Relaxed crystal structures

PbI2 (Pnma), relaxed in r2SCAN+rVV10:
{"group": "Pnma", "cell": {"a": 12.388, "b": 4.644, "c": 8.426}, "sites": [["Pb", "4c", 0.1612, 0.25, 0.1276], ["I", "4c", 0.3974, 0.25, 0.3642], ["I", "4c", 0.3799, 0.25, 0.8848]]}

PbI2 (P21/m), relaxed in r2SCAN+rVV10:
{"group": "P2_1/m", "cell": {"a": 8.512, "b": 4.688, "c": 6.537, "beta": 111.42}, "sites": [["Pb", "2e", 0.2767, 0.25, 0.1925], ["I", "2e", 0.4297, 0.25, 0.724], ["I", "2e", 0.9438, 0.25, 0.7164]]}

PbI2 (Pca21), relaxed in r2SCAN+rVV10:
{"group": "Pca2_1", "cell": {"a": 8.167, "b": 7.597, "c": 7.767}, "sites": [["Pb", "4a", 0.063, 0.2818, 0.25], ["I", "4a", 0.3917, 0.0911, 0.1249], ["I", "4a", 0.2514, 0.5707, -0.0277]]}
